Relaxed surfaces of Pb5Ti5O14 (P1)

Miller indices refer to the conventional cell with roughly a = 6.2 Å, b = 7.3 Å, c = 8.5 Å, alpha = 78.0°, beta = 73.2°, gamma = 79.5°. A slab's termination, or an adsorbate's site, needn't be the most stable one. Unless it was free, the lattice is the bulk crystal's, which may come from another functional.

A (122) slab (84 O, 30 Pb and 30 Ti atoms), relaxed in r2SCAN+U with the first 38 atoms held:
144
Lattice="9.8164 0 0 -3.9969 11.7814 0 0 0 33.0782" pbc="T T F"
Pb 9.636 0.26 14.21
Pb 2.841 2.804 14.228
Pb -0.649 7.332 14.22
Ti 6.328 1.321 14.28
Ti -0.451 3.584 14.281
Ti 2.94 6.144 14.3
Ti 5.999 8.441 14.298
Ti -0.745 10.753 14.292
O 8.114 2.188 14.577
O 4.614 7.015 14.569
O -2.086 9.315 14.596
O 1.008 11.659 14.558
O -0.817 4.356 16.027
O 2.288 6.694 16.032
O 0.875 1.883 16.089
O 5.883 2.004 16.068
O 4.207 4.414 16.082
O 7.216 6.657 16.064
O 0.519 9.057 16.084
O 5.457 9.121 16.074
O -1.275 11.445 16.07
O 3.72 11.452 16.097
Pb 1.476 4.55 16.826
Pb 1.066 11.644 17.014
Pb 8.136 2.202 17.125
Pb 4.608 6.912 17.115
Pb -2.187 9.456 17.133
Ti 1.908 1.015 17.205
Ti 4.968 3.311 17.202
Ti -1.776 5.624 17.196
Ti 1.3 7.973 17.184
Ti 4.338 10.236 17.186
O 3.583 1.886 17.474
O 6.7 4.186 17.501
O -0.023 6.53 17.462
O 3.086 8.84 17.481
O 1.257 1.565 18.937
O 3.971 11.009 18.932
Pb 5.385 6.044 6.812
O 1.127 1.1 7.518
O 4.781 4.04 7.495
O 7.429 6.338 7.527
O 1.605 8.625 7.516
O -0.962 3.854 7.624
O 4.295 10.56 7.717
O 6.478 1.676 7.804
Pb 2.055 11.098 8.154
O 3.863 0.896 8.294
Ti 4.982 2.473 8.293
Ti -1.04 5.46 8.285
Pb 8.899 1.796 8.353
O 4.2 7.707 8.357
Ti 2.131 0.117 8.458
Ti 2.188 7.428 8.505
O 0.786 6.083 8.6
Ti 5.186 9.407 8.608
O -2.847 10.193 8.675
O -1.575 5.246 10.114
O 5.12 2.891 10.157
O 1.982 0.576 10.259
O 1.933 8.015 10.274
O 4.657 9.811 10.344
O 6.733 0.115 10.365
O 0.272 2.941 10.405
O 3.346 5.308 10.398
O 6.519 7.675 10.39
O -0.115 10.076 10.447
Pb 0.891 5.318 10.912
Pb -2.573 10.048 11.092
Pb 7.393 3.211 11.197
Pb 4.342 0.716 11.259
Ti 7.373 6.529 11.325
Ti 1.102 1.824 11.437
Ti 4.183 4.153 11.352
Pb 4.024 7.734 11.362
Ti 0.584 8.797 11.394
Ti 3.916 11.217 11.467
O -0.669 7.392 11.586
O 9.551 0.406 11.696
O 2.847 2.753 11.727
O 6.018 5.025 11.68
O 2.462 0.002 13.141
O 5.64 2.4 13.091
O -1.173 4.641 13.087
O 7.325 0.055 13.202
O 3.781 4.791 13.208
O 1.945 6.999 13.162
O 6.939 7.128 13.18
O 0.203 9.436 13.194
O 5.245 9.532 13.181
O 0.667 2.43 13.259
Pb 2.548 9.629 13.883
Pb 6.085 5.016 14.101
O -0.496 3.947 18.948
O -2.196 6.482 18.92
O 6.144 1.499 18.954
O 4.307 3.978 19.047
O 5.604 8.52 19.022
O 0.784 8.645 19.026
O 2.58 6.331 19.087
O -0.844 11.096 19.06
Pb -3.535 11.181 19.659
Pb 0.003 6.516 19.835
Pb 3.582 1.795 19.964
Ti 0.258 2.852 20.05
Pb 3.147 8.879 19.968
Ti 6.956 0.463 20.099
Pb 6.394 4.544 20.083
Ti 6.655 7.635 20.137
Ti 3.174 5.108 20.181
Ti -0.052 10.005 20.167
O 8.811 1.349 20.349
O 1.665 10.836 20.332
O 1.982 3.706 20.468
O -1.466 8.605 20.648
O 6.56 1.354 21.803
O -0.399 3.501 21.796
O 5.709 8.096 21.824
O 4.286 10.774 21.771
O 7.724 6.091 21.87
O 1.575 1.219 21.963
O 2.782 5.885 21.967
O -0.433 10.746 22.015
O 0.912 8.141 22.507
Pb 8.839 1.144 22.627
O 4.276 3.001 22.714
Pb 5.118 5.756 22.724
Ti -1.341 4.699 22.767
Ti 5.184 9.598 22.78
Pb -1.367 8.214 22.929
Ti -1.729 11.652 22.996
Ti 5.876 2.328 23.209
Ti 1.561 6.584 23.225
Pb 2.159 3.022 23.328
Pb 1.615 10.353 23.4
O -3.081 10.467 23.373
O 7.164 3.679 23.607
O 0.004 5.617 23.628
O 4.103 9.165 24.121
O 2.611 0.987 24.402
O 5.71 1.125 24.491
O 2.306 6.871 24.772
Pb 4.315 7.406 25.457
Pb 4.16 0.148 25.824

A (110) slab (42 O, 15 Pb and 15 Ti atoms), relaxed in r2SCAN+U with the first 29 atoms held:
72
Lattice="8.5313 0 0 0.2353 8.6926 0 0 0 28.279" pbc="T T F"
Pb 3.601 6.935 11.696
Pb 0.552 8.471 11.728
Pb 7.082 5.098 11.813
Pb 5.392 1.623 11.869
Pb 1.996 3.35 11.88
O 6.375 7.709 12.548
O 2.815 0.877 12.579
O 7.914 2.53 12.566
O 4.538 4.159 12.566
O 1.131 5.851 12.563
Ti 2.686 0.602 14.304
Ti 7.915 2.488 14.305
Ti 4.624 4.383 14.296
Ti 1.157 5.9 14.308
Ti 6.377 7.741 14.279
O 7.013 0.765 14.73
O 2.071 7.639 14.716
O 1.094 1.61 14.778
O 6.211 3.367 14.774
O 0.287 4.201 14.763
O 2.873 5.039 14.781
O 5.465 6.019 14.762
O 8.032 6.821 14.803
O 4.662 8.606 14.778
Pb 5.161 1.717 16.226
Pb 2.111 3.252 16.258
Pb 0.345 8.572 16.343
Pb 7.187 5.097 16.399
Pb 3.791 6.824 16.41
Pb 0.427 8.542 7.079
O 2.288 0.673 7.942
O 0.985 6.416 7.939
O 4.708 4.439 8.02
O 7.942 1.882 8.117
O 6.776 7.853 8.172
Ti 2.843 1.115 9.487
Ti 0.986 5.69 9.48
Ti 4.6 4.385 9.625
Ti 7.875 2.328 9.727
Ti 6.377 7.745 9.778
O 0.346 3.995 10.046
O 3.488 2.785 10.091
O 2.749 5.536 10.159
O 4.483 8.646 10.174
O 1.148 1.346 10.341
O 6.23 3.306 10.289
O 8.202 6.792 10.348
O 5.473 6.069 10.395
O 7.04 0.665 10.516
O 1.179 6.019 17.138
O 2.603 0.621 17.172
O 8.02 2.479 17.191
O 6.363 7.575 17.196
O 4.623 4.377 17.252
Ti 2.766 0.618 18.897
Ti 7.962 2.545 18.9
Ti 1.147 5.976 18.863
Ti 6.397 7.92 18.901
Ti 4.515 3.99 18.954
O 4.615 8.442 19.205
O 3.531 2.453 19.306
O 6.352 3.537 19.346
O 0.503 4.185 19.347
O 7.113 0.781 19.355
O 8.014 6.82 19.393
O 1.98 7.707 19.449
O 2.982 5.181 19.467
O 1.064 1.588 19.705
Pb 0.354 8.486 20.834
Pb 2.036 3.402 20.854
Pb 4.069 6.413 21.133
Pb 6.562 4.851 21.223

A (010) slab with O added as an adsorbate (29 O, 10 Pb and 10 Ti atoms), relaxed in RPBE with the first 36 atoms held:
49
Lattice="6.464 0 0 -2.3883 8.1787 0 0 0 28.7093" pbc="T T F"
Pb 1.497 2.511 5.918
O 3.038 0.867 6.372
O 6.056 1.366 6.492
Pb -1.479 6.94 6.796
Ti 4.59 0.616 7.256
O 1.441 4.265 7.544
O 4.341 4.85 7.552
O 2.756 7.036 7.666
Ti 2.721 5.091 8.453
O 4.404 1.352 8.973
Pb -0.774 3.522 9.073
O 1.315 1.424 9.172
O 3.291 3.683 9.67
Ti 2.713 1.819 10.111
O 2.053 6.019 10.262
O -1.037 6.052 10.542
Pb 3.367 8.111 10.561
O 3.195 0.166 11.17
Ti 0.495 6.416 11.295
O 1.986 2.561 11.793
O 5.49 2.653 11.852
Pb 3.374 4.578 12.029
O 0.847 4.944 12.536
Ti 0.36 3.013 12.89
O 3.117 7.266 13.319
Pb 3.214 0.926 13.491
O 0.839 1.349 13.959
Ti -2.17 7.755 14.511
O -0.426 3.701 14.607
Pb 0.843 6.046 14.709
O 3.085 3.791 14.786
O -1.509 6.123 15.37
Ti 4.464 4.183 15.73
O 5.978 0.232 16.172
Pb 0.866 2.458 16.292
O 2.955 0.36 16.392
O 4.926 2.645 16.797
O 3.623 5.099 17.343
O 0.617 5.34 17.343
Ti 4.225 0.913 17.475
Pb -1.303 6.973 17.671
Ti 2.127 5.648 18.275
O 2.346 7.47 18.482
O 3.213 1.736 18.801
O 2.145 4.562 19.823
Ti 3.184 2.946 20.229
O 4.871 3.246 20.792
O 2.021 2.366 21.476
Pb 0.407 3.925 21.591

A (010) slab with O added as an adsorbate (29 O, 10 Pb and 10 Ti atoms), relaxed in RPBE with the first 36 atoms held:
49
Lattice="6.464 0 0 -2.3883 8.1787 0 0 0 28.7093" pbc="T T F"
Pb 1.497 2.511 5.918
O 3.038 0.867 6.372
O 6.056 1.366 6.492
Pb -1.479 6.94 6.796
Ti 4.59 0.616 7.256
O 1.441 4.265 7.544
O 4.341 4.85 7.552
O 2.756 7.036 7.666
Ti 2.721 5.091 8.453
O 4.404 1.352 8.973
Pb -0.774 3.522 9.073
O 1.315 1.424 9.172
O 3.291 3.683 9.67
Ti 2.713 1.819 10.111
O 2.053 6.019 10.262
O -1.037 6.052 10.542
Pb 3.367 8.111 10.561
O 3.195 0.166 11.17
Ti 0.495 6.416 11.295
O 1.986 2.561 11.793
O 5.49 2.653 11.852
Pb 3.374 4.578 12.029
O 0.847 4.944 12.536
Ti 0.36 3.013 12.89
O 3.117 7.266 13.319
Pb 3.214 0.926 13.491
O 0.839 1.349 13.959
Ti -2.17 7.755 14.511
O -0.426 3.701 14.607
Pb 0.843 6.046 14.709
O 3.085 3.791 14.786
O -1.509 6.123 15.37
Ti 4.464 4.183 15.73
O 5.978 0.232 16.172
Pb 0.866 2.458 16.292
O 2.955 0.36 16.392
O 4.944 2.63 16.856
O 0.637 4.929 17.321
Ti 4.304 0.736 17.42
O 3.68 4.949 17.419
Pb -1.693 7.241 17.883
Ti 2.073 5.342 18.289
O 2.362 7.244 18.365
O 0.477 1.705 18.781
O 3.622 1.613 18.957
Pb 5.292 3.307 19.157
O 2.041 4.216 19.727
Ti 1.989 2.265 19.85
O 1.84 1.735 21.402

A (010) slab with CO added as an adsorbate (1 C, 29 O, 10 Pb and 10 Ti atoms), relaxed in RPBE with the first 36 atoms held:
50
Lattice="6.464 0 0 -2.3883 8.1787 0 0 0 28.7093" pbc="T T F"
Pb 1.497 2.511 5.918
O 3.038 0.867 6.372
O 6.056 1.366 6.492
Pb -1.479 6.94 6.796
Ti 4.59 0.616 7.256
O 1.441 4.265 7.544
O 4.341 4.85 7.552
O 2.756 7.036 7.666
Ti 2.721 5.091 8.453
O 4.404 1.352 8.973
Pb -0.774 3.522 9.073
O 1.315 1.424 9.172
O 3.291 3.683 9.67
Ti 2.713 1.819 10.111
O 2.053 6.019 10.262
O -1.037 6.052 10.542
Pb 3.367 8.111 10.561
O 3.195 0.166 11.17
Ti 0.495 6.416 11.295
O 1.986 2.561 11.793
O 5.49 2.653 11.852
Pb 3.374 4.578 12.029
O 0.847 4.944 12.536
Ti 0.36 3.013 12.89
O 3.117 7.266 13.319
Pb 3.214 0.926 13.491
O 0.839 1.349 13.959
Ti -2.17 7.755 14.511
O -0.426 3.701 14.607
Pb 0.843 6.046 14.709
O 3.085 3.791 14.786
O -1.509 6.123 15.37
Ti 4.464 4.183 15.73
O 5.978 0.232 16.172
Pb 0.866 2.458 16.292
O 2.955 0.36 16.392
O 4.979 2.662 16.943
Ti 4.317 0.726 17.42
O 3.604 4.983 17.406
O 0.44 5.01 17.702
Pb -1.506 7.053 17.678
Ti 2.06 5.425 18.389
O 2.315 7.28 18.432
O 3.561 1.654 18.977
O 0.559 1.93 19.064
Pb 5.29 3.545 19.117
O 2.252 4.267 19.842
Ti 2.091 2.375 19.877
C 2.06 1.641 21.866
O 2.009 1.225 22.954

A (02-1) slab with O added as an adsorbate (43 O, 15 Pb and 15 Ti atoms), relaxed in RPBE with the first 41 atoms held:
73
Lattice="6.464 0 0 0.0478 18.8575 0 0 0 24.2113" pbc="T T F"
O 0.868 5.472 6.586
O 3.086 3.501 7.512
O 3.016 7.468 7.508
O 3.171 11.202 7.539
O 3.058 14.878 7.524
O 3.052 18.686 7.494
Ti 2.281 5.482 7.61
Pb 5.646 3.871 8.084
Pb 5.756 7.015 8.098
Ti 2.903 16.81 8.067
Ti 2.936 1.7 8.192
Ti 2.895 9.26 8.162
Ti 2.959 13.04 8.212
Pb 6.147 0.079 8.415
Pb 5.841 11.076 8.375
Pb 6.052 14.887 8.402
O 1.277 16.814 8.84
O 1.446 1.71 9.149
O 1.399 12.979 9.073
O 1.478 5.481 9.173
O 1.462 9.338 9.164
O 4.386 16.749 9.231
O 4.398 1.696 9.349
O 4.422 9.275 9.254
O 4.49 13.056 9.344
O 5.631 7.3 10.746
O 5.671 3.636 10.786
O 5.727 11.124 10.785
O 5.752 14.943 10.848
O 5.711 18.628 10.848
Ti 5.09 16.779 11.016
Ti 5.15 9.234 11.092
Ti 5.184 1.717 11.199
Ti 5.261 13.012 11.258
Pb 1.734 3.492 11.395
Ti 5.319 5.471 11.369
Pb 1.727 7.319 11.398
Pb 1.662 11.204 11.399
Pb 1.622 18.417 11.442
Pb 1.639 15.125 11.488
O 3.751 9.228 12.11
O 0.403 1.67 12.235
O 0.33 9.213 12.184
O 3.851 1.76 12.274
O 0.409 13.014 12.323
O 3.946 16.738 12.302
O 0.429 5.541 12.39
O 3.922 5.574 12.418
O 3.973 12.864 12.395
O 1.307 15.085 13.812
O 1.319 18.428 13.764
O 1.486 3.558 13.862
O 1.533 11.036 13.944
O 1.574 7.509 13.988
Ti 0.774 9.253 14.027
Ti 0.924 1.612 14.239
Ti 1.061 13.034 14.324
Ti 1.074 5.501 14.385
Pb 4.168 6.995 14.718
Pb 4.138 11.548 14.66
Ti 1.099 16.766 14.714
Pb 4.033 18.703 14.844
Pb 3.701 3.415 14.923
O 5.803 9.262 14.958
O 5.899 1.566 15.106
Pb 4.132 15.17 15.086
O 6.013 5.57 15.225
O 6.009 12.976 15.209
O 2.59 13.147 15.349
O 2.451 1.503 15.379
O 2.584 5.456 15.492
O 5.974 16.755 15.497
O 2.619 16.8 15.761

A (02-1) slab with O added as an adsorbate (43 O, 15 Pb and 15 Ti atoms), relaxed in RPBE with the first 41 atoms held:
73
Lattice="6.464 0 0 0.0478 18.8575 0 0 0 24.2113" pbc="T T F"
O 0.868 5.472 6.586
O 3.086 3.501 7.512
O 3.016 7.468 7.508
O 3.171 11.202 7.539
O 3.058 14.878 7.524
O 3.052 18.686 7.494
Ti 2.281 5.482 7.61
Pb 5.646 3.871 8.084
Pb 5.756 7.015 8.098
Ti 2.903 16.81 8.067
Ti 2.936 1.7 8.192
Ti 2.895 9.26 8.162
Ti 2.959 13.04 8.212
Pb 6.147 0.079 8.415
Pb 5.841 11.076 8.375
Pb 6.052 14.887 8.402
O 1.277 16.814 8.84
O 1.446 1.71 9.149
O 1.399 12.979 9.073
O 1.478 5.481 9.173
O 1.462 9.338 9.164
O 4.386 16.749 9.231
O 4.398 1.696 9.349
O 4.422 9.275 9.254
O 4.49 13.056 9.344
O 5.631 7.3 10.746
O 5.671 3.636 10.786
O 5.727 11.124 10.785
O 5.752 14.943 10.848
O 5.711 18.628 10.848
Ti 5.09 16.779 11.016
Ti 5.15 9.234 11.092
Ti 5.184 1.717 11.199
Ti 5.261 13.012 11.258
Pb 1.734 3.492 11.395
Ti 5.319 5.471 11.369
Pb 1.727 7.319 11.398
Pb 1.662 11.204 11.399
Pb 1.622 18.417 11.442
Pb 1.639 15.125 11.488
O 3.751 9.228 12.11
O 3.707 16.762 12.047
O 0.379 1.693 12.233
O 0.324 9.189 12.205
O 3.848 1.777 12.267
O 0.42 13 12.327
O 0.442 5.493 12.424
O 3.905 5.586 12.393
O 3.961 12.883 12.391
O 0.324 16.802 12.37
O 1.594 3.474 13.939
O 1.543 10.989 13.942
O 1.531 14.924 13.894
O 1.611 18.729 13.915
O 1.598 7.475 14.022
Ti 0.784 9.223 14.037
Ti 0.835 1.681 14.108
Ti 1.068 12.967 14.339
Ti 1.144 5.51 14.413
Ti 0.959 16.83 14.412
Pb 4.179 11.455 14.641
Pb 4.239 6.917 14.672
Pb 3.762 3.327 15.041
O 5.817 9.227 14.978
O 5.905 1.67 15.085
Pb 3.724 15.001 15.055
Pb 3.85 18.601 15.078
O 6.006 12.9 15.179
O 5.91 16.924 15.224
O 6.103 5.531 15.279
O 2.657 5.414 15.515
O 2.584 12.977 15.463
O 2.426 16.822 15.649

A (02-1) slab (42 O, 15 Pb and 15 Ti atoms), relaxed in RPBE with the first 41 atoms held:
72
Lattice="6.464 0 0 0.0478 18.8575 0 0 0 24.2113" pbc="T T F"
O 0.868 5.472 6.586
O 3.086 3.501 7.512
O 3.016 7.468 7.508
O 3.171 11.202 7.539
O 3.058 14.878 7.524
O 3.052 18.686 7.494
Ti 2.281 5.482 7.61
Pb 5.646 3.871 8.084
Pb 5.756 7.015 8.098
Ti 2.903 16.81 8.067
Ti 2.936 1.7 8.192
Ti 2.895 9.26 8.162
Ti 2.959 13.04 8.212
Pb 6.147 0.079 8.415
Pb 5.841 11.076 8.375
Pb 6.052 14.887 8.402
O 1.277 16.814 8.84
O 1.446 1.71 9.149
O 1.399 12.979 9.073
O 1.478 5.481 9.173
O 1.462 9.338 9.164
O 4.386 16.749 9.231
O 4.398 1.696 9.349
O 4.422 9.275 9.254
O 4.49 13.056 9.344
O 5.631 7.3 10.746
O 5.671 3.636 10.786
O 5.727 11.124 10.785
O 5.752 14.943 10.848
O 5.711 18.628 10.848
Ti 5.09 16.779 11.016
Ti 5.15 9.234 11.092
Ti 5.184 1.717 11.199
Ti 5.261 13.012 11.258
Pb 1.734 3.492 11.395
Ti 5.319 5.471 11.369
Pb 1.727 7.319 11.398
Pb 1.662 11.204 11.399
Pb 1.622 18.417 11.442
Pb 1.639 15.125 11.488
O 3.751 9.228 12.11
O 0.327 9.199 12.212
O 0.35 1.697 12.268
O 3.877 1.796 12.304
O 3.913 16.752 12.276
O 0.443 5.493 12.426
O 3.9 5.586 12.388
O 3.975 12.859 12.406
O 0.398 13.001 12.369
O 1.578 3.459 13.941
O 1.455 15.057 13.866
O 1.578 18.657 13.879
O 1.595 7.479 14.035
Ti 0.781 9.227 14.046
O 1.535 11.009 13.983
Ti 0.869 1.646 14.116
Ti 1.048 12.984 14.32
Ti 1.141 5.51 14.412
Pb 4.149 11.475 14.634
Ti 1.147 16.866 14.59
Pb 4.235 6.908 14.684
Pb 3.856 15.035 14.894
Pb 4.184 18.584 14.907
Pb 3.756 3.314 14.972
O 5.811 9.226 14.977
O 5.963 1.581 15.14
O 6.006 12.934 15.192
O 6.107 5.533 15.287
O 5.99 16.986 15.277
O 2.615 13.089 15.373
O 2.662 5.388 15.5
O 2.594 16.828 15.736

A (02-1) slab with CO added as an adsorbate (1 C, 43 O, 15 Pb and 15 Ti atoms), relaxed in RPBE with the first 47 atoms held:
74
Lattice="6.464 0 0 0.0478 18.8575 0 0 0 24.2113" pbc="T T F"
O 2.674 16.827 5.954
O 2.753 5.406 6.196
O 2.69 13.108 6.343
O 6.174 5.564 6.366
O 6.053 12.914 6.438
O 6.052 17.008 6.384
O 6.035 1.57 6.481
O 5.857 9.19 6.599
Pb 3.828 3.36 6.76
Pb 4.303 18.577 6.75
Pb 3.9 15.052 6.886
Pb 4.324 6.94 6.978
Pb 4.199 11.487 7.004
Ti 1.216 16.884 7.08
Ti 1.198 5.521 7.267
Ti 1.077 12.96 7.349
Ti 0.92 1.653 7.538
O 1.653 7.474 7.623
Ti 0.819 9.216 7.564
O 1.577 11.001 7.64
O 1.625 3.474 7.705
O 1.498 15.089 7.829
O 1.627 18.661 7.799
O 0.414 5.5 9.236
O 0.37 12.998 9.231
O 0.346 1.72 9.326
O 0.31 9.193 9.349
O 3.85 1.782 9.417
O 3.882 13.012 9.431
O 3.914 16.783 9.407
O 3.788 5.423 9.507
O 3.751 9.228 9.601
Pb 1.639 15.125 10.223
Pb 1.734 3.492 10.317
Ti 5.319 5.471 10.342
Pb 1.727 7.319 10.313
Pb 1.662 11.204 10.312
Pb 1.622 18.417 10.269
Ti 5.184 1.717 10.513
Ti 5.261 13.012 10.454
Ti 5.15 9.234 10.619
Ti 5.09 16.779 10.695
O 5.671 3.636 10.925
O 5.727 11.124 10.926
O 5.752 14.943 10.863
O 5.711 18.628 10.863
O 5.631 7.3 10.965
O 4.221 1.731 12.24
O 1.635 5.502 12.167
O 4.306 9.277 12.385
O 4.439 12.901 12.401
O 1.328 9.326 12.494
O 4.243 16.822 12.51
O 1.261 1.722 12.609
O 1.371 12.566 12.597
O 1.31 17.28 13.119
Pb 6.187 11.069 13.305
Pb 6.102 0.136 13.376
Ti 2.843 1.955 13.428
Pb 5.622 3.951 13.515
Pb 5.593 7.089 13.524
Ti 2.825 9.155 13.465
Ti 2.948 12.53 13.516
Ti 2.235 5.537 13.839
Ti 2.909 17.487 13.844
Pb 5.043 14.956 13.878
O 3.029 3.707 14.076
O 2.994 7.354 14.111
O 3.104 0.368 14.43
O 2.973 10.799 14.354
O 3.125 13.917 14.614
O 0.734 5.492 14.772
C 3.135 16.564 15.743
O 3.152 16.259 16.869

A (02-1) slab with CO added as an adsorbate (1 C, 43 O, 15 Pb and 15 Ti atoms), relaxed in RPBE with the first 41 atoms held:
74
Lattice="6.464 0 0 0.0478 18.8575 0 0 0 24.2113" pbc="T T F"
O 0.868 5.472 6.586
O 3.086 3.501 7.512
O 3.016 7.468 7.508
O 3.171 11.202 7.539
O 3.058 14.878 7.524
O 3.052 18.686 7.494
Ti 2.281 5.482 7.61
Pb 5.646 3.871 8.084
Pb 5.756 7.015 8.098
Ti 2.903 16.81 8.067
Ti 2.936 1.7 8.192
Ti 2.895 9.26 8.162
Ti 2.959 13.04 8.212
Pb 6.147 0.079 8.415
Pb 5.841 11.076 8.375
Pb 6.052 14.887 8.402
O 1.277 16.814 8.84
O 1.446 1.71 9.149
O 1.399 12.979 9.073
O 1.478 5.481 9.173
O 1.462 9.338 9.164
O 4.386 16.749 9.231
O 4.398 1.696 9.349
O 4.422 9.275 9.254
O 4.49 13.056 9.344
O 5.631 7.3 10.746
O 5.671 3.636 10.786
O 5.727 11.124 10.785
O 5.752 14.943 10.848
O 5.711 18.628 10.848
Ti 5.09 16.779 11.016
Ti 5.15 9.234 11.092
Ti 5.184 1.717 11.199
Ti 5.261 13.012 11.258
Pb 1.734 3.492 11.395
Ti 5.319 5.471 11.369
Pb 1.727 7.319 11.398
Pb 1.662 11.204 11.399
Pb 1.622 18.417 11.442
Pb 1.639 15.125 11.488
O 3.751 9.228 12.11
O 0.326 9.196 12.213
O 0.372 1.688 12.254
O 3.865 1.8 12.294
O 3.969 16.801 12.344
O 0.445 5.498 12.423
O 3.909 5.574 12.411
O 3.981 12.86 12.42
O 0.413 13.003 12.367
O 1.486 15.027 13.863
O 1.527 18.644 13.863
O 1.554 3.472 13.952
O 1.576 7.481 14.037
Ti 0.768 9.22 14.046
O 1.533 10.994 13.985
Ti 0.856 1.655 14.165
Ti 1.046 12.959 14.319
Ti 1.11 5.495 14.404
Pb 4.15 11.437 14.619
Ti 1.175 16.846 14.555
Pb 4.196 6.962 14.663
Pb 4.294 18.439 14.708
Pb 3.828 3.425 14.896
Pb 3.859 14.952 14.903
O 5.788 1.644 14.956
O 5.792 9.227 14.977
O 5.997 12.912 15.184
O 6.005 16.953 15.25
O 6.048 5.5 15.25
O 2.604 13.052 15.387
O 2.641 5.421 15.487
O 2.639 16.823 15.668
C 1.817 1.439 16.264
O 1.9 1.268 17.407

A (02-1) slab (42 O, 15 Pb and 15 Ti atoms), relaxed in RPBE with the first 47 atoms held:
72
Lattice="6.464 0 0 0.0478 18.8575 0 0 0 24.2113" pbc="T T F"
O 2.674 16.827 5.954
O 2.753 5.406 6.196
O 2.69 13.108 6.343
O 6.174 5.564 6.366
O 6.053 12.914 6.438
O 6.052 17.008 6.384
O 6.035 1.57 6.481
O 5.857 9.19 6.599
Pb 3.828 3.36 6.76
Pb 4.303 18.577 6.75
Pb 3.9 15.052 6.886
Pb 4.324 6.94 6.978
Pb 4.199 11.487 7.004
Ti 1.216 16.884 7.08
Ti 1.198 5.521 7.267
Ti 1.077 12.96 7.349
Ti 0.92 1.653 7.538
O 1.653 7.474 7.623
Ti 0.819 9.216 7.564
O 1.577 11.001 7.64
O 1.625 3.474 7.705
O 1.498 15.089 7.829
O 1.627 18.661 7.799
O 0.414 5.5 9.236
O 0.37 12.998 9.231
O 0.346 1.72 9.326
O 0.31 9.193 9.349
O 3.85 1.782 9.417
O 3.882 13.012 9.431
O 3.914 16.783 9.407
O 3.788 5.423 9.507
O 3.751 9.228 9.601
Pb 1.639 15.125 10.223
Pb 1.734 3.492 10.317
Ti 5.319 5.471 10.342
Pb 1.727 7.319 10.313
Pb 1.662 11.204 10.312
Pb 1.622 18.417 10.269
Ti 5.184 1.717 10.513
Ti 5.261 13.012 10.454
Ti 5.15 9.234 10.619
Ti 5.09 16.779 10.695
O 5.671 3.636 10.925
O 5.727 11.124 10.926
O 5.752 14.943 10.863
O 5.711 18.628 10.863
O 5.631 7.3 10.965
O 1.622 5.451 12.141
O 4.211 1.703 12.237
O 1.364 9.228 12.398
O 4.337 9.252 12.394
O 4.357 12.792 12.399
O 4.218 17.004 12.43
O 1.232 1.701 12.538
O 1.355 12.566 12.54
O 1.25 17.259 12.948
Pb 6.051 0.044 13.346
Pb 6.024 11.251 13.293
Ti 2.796 1.904 13.402
Ti 2.802 9.116 13.419
Pb 5.615 3.926 13.495
Pb 5.578 7.106 13.503
Ti 2.888 12.529 13.521
Ti 2.881 17.498 13.598
Ti 2.218 5.494 13.817
O 2.997 3.656 14.06
O 2.995 7.3 14.076
O 2.92 10.777 14.288
O 2.982 0.316 14.416
O 0.715 5.463 14.747
O 2.859 13.756 14.84
Pb 3.23 15.529 15.986
